Relaxed structures: K2Pd2CoS4

Films of K2Pd2CoS4 with (110) faces were cut to different thicknesses. Each has the bulk's composition, and bare surfaces. Indices refer to the conventional cell of the ordered crystal (Fmmm). The in-plane lattice was held at the bulk's, and all atoms relaxed.

K2Pd2CoS4 (Fmmm), spin-polarized, relaxed in r2SCAN:
{"group": "Fmmm", "cell": {"a": 6.257, "b": 9.994, "c": 13.176}, "sites": [["Co", "4a", 0, 0, 0], ["K", "8i", 0, 0, 0.3419], ["Pd", "8e", 0.25, 0.25, 0], ["S", "16m", 0, 0.161, 0.1154]]}

K2Pd2CoS4 (Fmmm), spin-polarized, relaxed in PBEsol:
{"group": "Fmmm", "cell": {"a": 6.233, "b": 9.794, "c": 13.056}, "sites": [["Co", "4a", 0, 0, 0], ["K", "8i", 0, 0, 0.3435], ["Pd", "8e", 0.25, 0.25, 0], ["S", "16m", 0, 0.1616, 0.1158]]}

The (110) surface of K2Pd2CoS4 (Fmmm), 5.3 Å film, spin-polarized, relaxed in r2SCAN:
18
Lattice="5.8954 0 0 0 13.175 0 0 0 17.3295" pbc="T T F"
Pd 2.631 0 5.689
K 4.689 3.818 7.134
K 4.689 9.357 7.134
S 2.308 1.551 7.315
S 2.308 11.624 7.315
Co 3.708 0 8.247
S 1.599 5.072 8.211
S 1.599 8.103 8.211
Pd 0.75 0 8.262
S 5.093 1.515 9.118
Pd 0.046 6.587 9.067
Co 2.984 6.587 9.083
S 5.093 11.66 9.118
S 4.384 5.037 10.014
S 4.384 8.138 10.014
K 2.003 2.77 10.195
K 2.003 10.405 10.195
Pd 4.061 6.587 11.64

The (110) surface of K2Pd2CoS4 (Fmmm), 5.3 Å film, spin-polarized, relaxed in PBEsol:
18
Lattice="5.8048 0 0 0 13.0559 0 0 0 17.3295" pbc="T T F"
Pd 2.402 0 5.777
K 4.722 3.723 7.106
K 4.722 9.333 7.106
S 2.17 1.524 7.396
S 2.17 11.532 7.396
S 1.729 5.033 8.149
S 1.729 8.023 8.149
Pd 0.618 0 8.342
Co 3.5 0 8.343
Pd 0.167 6.528 8.988
Co 3.089 6.528 8.986
S 4.861 1.495 9.181
S 4.861 11.56 9.181
S 4.419 5.004 9.934
S 4.419 8.052 9.934
K 1.867 2.805 10.223
K 1.867 10.251 10.223
Pd 4.187 6.528 11.552

The (110) surface of K2Pd2CoS4 (Fmmm), 7.9 Å film, spin-polarized, relaxed in r2SCAN:
27
Lattice="5.8954 0 0 0 13.175 0 0 0 19.9589" pbc="T T F"
S 2.829 5.028 6.615
S 2.829 8.147 6.615
Co 4.177 6.587 7.344
Pd 1.29 6.587 7.358
K 4.218 2.346 7.514
K 4.218 10.829 7.514
Pd 1.311 0 7.567
S 5.611 5.072 8.205
S 5.611 8.103 8.205
S 1.107 1.636 9.162
S 1.107 11.539 9.162
Co 2.496 0 9.979
Pd 5.444 0 9.979
K 2.496 4.576 9.979
Pd 5.444 6.587 9.979
K 2.496 8.599 9.979
S 3.885 1.636 10.797
S 3.885 11.539 10.797
S 5.276 5.072 11.754
S 5.276 8.103 11.754
Pd 3.681 0 12.392
K 0.775 2.346 12.445
K 0.775 10.829 12.445
Co 0.815 6.587 12.614
Pd 3.702 6.587 12.601
S 2.164 5.028 13.344
S 2.164 8.147 13.344

The (110) surface of K2Pd2CoS4 (Fmmm), 7.9 Å film, spin-polarized, relaxed in PBEsol:
27
Lattice="5.8048 0 0 0 13.0559 0 0 0 19.9589" pbc="T T F"
S 2.804 4.984 6.645
S 2.804 8.072 6.645
Pd 1.27 6.528 7.374
Co 4.081 6.528 7.415
K 4.16 2.259 7.541
K 4.16 10.797 7.541
Pd 1.291 0 7.564
S 5.512 5.025 8.206
S 5.512 8.031 8.206
S 1.117 1.599 9.179
S 1.117 11.456 9.179
Co 2.458 0 9.979
Pd 5.36 0 9.979
K 2.458 4.547 9.979
Pd 5.36 6.528 9.979
K 2.458 8.509 9.979
S 3.799 1.599 10.78
S 3.799 11.456 10.78
S 5.209 5.025 11.752
S 5.209 8.031 11.752
Pd 3.624 0 12.395
K 0.756 2.259 12.418
K 0.756 10.797 12.418
Co 0.834 6.528 12.544
Pd 3.645 6.528 12.585
S 2.112 4.984 13.313
S 2.112 8.072 13.313

The (110) surface of K2Pd2CoS4 (Fmmm), 10.5 Å film, spin-polarized, relaxed in r2SCAN:
36
Lattice="5.8954 0 0 0 13.175 0 0 0 22.5883" pbc="T T F"
S 2.764 5.043 6.895
S 2.764 8.132 6.895
Pd 1.537 0 7.217
K 4.403 2.444 7.276
K 4.403 10.731 7.276
Pd 1.222 6.587 7.682
Co 4.123 6.587 7.651
S 5.548 5.087 8.582
S 5.548 8.088 8.582
S 1.327 1.653 8.792
S 1.327 11.522 8.792
Co 2.704 0 9.584
Pd 5.688 0 9.593
K 2.523 4.441 10.076
K 2.523 8.734 10.076
Pd 5.34 6.587 10.36
S 4.119 1.534 10.463
S 4.119 11.641 10.463
S 5.069 5.054 12.126
S 5.069 8.121 12.126
Pd 3.848 0 12.228
K 0.77 2.146 12.512
K 0.77 11.029 12.512
Co 0.589 6.587 13.005
Pd 3.5 6.587 12.995
S 1.966 4.935 13.796
S 1.966 8.24 13.796
S 3.64 1.5 14.006
S 3.64 11.675 14.006
Pd 2.071 0 14.906
Co 5.065 0 14.937
K 4.785 4.144 15.312
K 4.785 9.031 15.312
Pd 1.756 6.587 15.371
S 0.529 1.544 15.693
S 0.529 11.631 15.693

The (110) surface of K2Pd2CoS4 (Fmmm), 10.5 Å film, spin-polarized, relaxed in PBEsol:
36
Lattice="5.8048 0 0 0 13.0559 0 0 0 22.5883" pbc="T T F"
S 2.758 5.025 6.9
S 2.758 8.031 6.9
Pd 1.481 0 7.235
K 4.313 2.36 7.348
K 4.313 10.696 7.348
Pd 1.198 6.528 7.648
Co 4.078 6.528 7.714
S 5.471 5.023 8.553
S 5.471 8.033 8.553
S 1.31 1.597 8.848
S 1.31 11.459 8.848
Co 2.65 0 9.649
Pd 5.572 0 9.647
K 2.474 4.462 10.101
K 2.474 8.594 10.101
Pd 5.276 6.528 10.321
S 3.997 1.512 10.501
S 3.997 11.544 10.501
S 5.05 5.016 12.087
S 5.05 8.04 12.087
Pd 3.771 0 12.267
K 0.768 2.066 12.487
K 0.768 10.99 12.487
Co 0.593 6.528 12.939
Pd 3.475 6.528 12.941
S 1.932 4.931 13.741
S 1.932 8.125 13.741
S 3.576 1.505 14.035
S 3.576 11.551 14.035
Pd 2.044 0 14.94
Co 4.969 0 14.874
K 4.734 4.168 15.241
K 4.734 8.888 15.241
Pd 1.761 6.528 15.354
S 0.484 1.503 15.688
S 0.484 11.552 15.688
